Relaxed structures: ZnAlPSe

In ZnAlPSe, every Zn atom was replaced by Cd or Hg. Each began in the structure of ZnAlPSe, and the atoms and the lattice relaxed within its symmetry.

ZnAlPSe (R3m), relaxed in BEEF-vdW (VASP):
{"group": "R3m", "cell": {"a": 3.965, "c": 19.598}, "sites": [["Al", "3a", 0, 0, 0.5096], ["P", "3a", 0, 0, 0.8789], ["Se", "3a", 0, 0, 0.3838], ["Zn", "3a", 0, 0, 0.9996]]}

ZnAlPSe (R3m), relaxed in WC (GPAW):
{"group": "R3m", "cell": {"a": 3.912, "c": 19.257}, "sites": [["Al", "3a", 0, 0, 0.4906], ["P", "3a", 0, 0, 0.1203], ["Se", "3a", 0, 0, 0.6175], ["Zn", "3a", 0, 0, 0.9997]]}

CdAlPSe (R3m), relaxed in PBEsol (VASP):
{"group": "R3m", "cell": {"a": 4.013, "c": 20.391}, "sites": [["Al", "3a", 0, 0, 0.5091], ["Cd", "3a", 0, 0, 0.9975], ["P", "3a", 0, 0, 0.8749], ["Se", "3a", 0, 0, 0.3903]]}

CdAlPSe (R3m), relaxed in BEEF-vdW (VASP):
{"group": "R3m", "cell": {"a": 4.061, "c": 20.822}, "sites": [["Al", "3a", 0, 0, 0.4911], ["Cd", "3a", 0, 0, 0.0031], ["P", "3a", 0, 0, 0.1257], ["Se", "3a", 0, 0, 0.6084]]}

HgAlPSe (R3m), relaxed in PBEsol (VASP):
{"group": "R3m", "cell": {"a": 4.019, "c": 20.499}, "sites": [["Al", "3a", 0, 0, 0.5096], ["Hg", "3a", 0, 0, 0.9947], ["P", "3a", 0, 0, 0.8753], ["Se", "3a", 0, 0, 0.3922]]}

HgAlPSe (R3m), relaxed in BEEF-vdW (VASP):
{"group": "R3m", "cell": {"a": 4.067, "c": 21.035}, "sites": [["Al", "3a", 0, 0, 0.5093], ["Hg", "3a", 0, 0, 0.9935], ["P", "3a", 0, 0, 0.8746], ["Se", "3a", 0, 0, 0.3944]]}

HgAlPSe (R3m), relaxed in WC (GPAW):
{"group": "R3m", "cell": {"a": 4.017, "c": 20.55}, "sites": [["Al", "3a", 0, 0, 0.4905], ["Hg", "3a", 0, 0, 0.0053], ["P", "3a", 0, 0, 0.1248], ["Se", "3a", 0, 0, 0.6076]]}

CdAlPSe (R3m), held on the lattice of ZnAlPSe, relaxed in r2SCAN (VASP):
{"group": "R3m", "cell": {"a": 3.921, "c": 19.33}, "sites": [["Al", "3a", 0, 0, 0.4891], ["Cd", "3a", 0, 0, 0.0023], ["P", "3a", 0, 0, 0.1272], ["Se", "3a", 0, 0, 0.6096]]}

CdAlPSe (R3m), held on the lattice of ZnAlPSe, relaxed in PBEsol (VASP):
{"group": "R3m", "cell": {"a": 3.914, "c": 19.263}, "sites": [["Al", "3a", 0, 0, 0.4888], ["Cd", "3a", 0, 0, 0.0021], ["P", "3a", 0, 0, 0.1271], ["Se", "3a", 0, 0, 0.6102]]}

CdAlPSe (R3m), held on the lattice of ZnAlPSe, relaxed in BEEF-vdW (VASP):
{"group": "R3m", "cell": {"a": 3.965, "c": 19.598}, "sites": [["Al", "3a", 0, 0, 0.5111], ["Cd", "3a", 0, 0, 0.9974], ["P", "3a", 0, 0, 0.8725], ["Se", "3a", 0, 0, 0.3908]]}
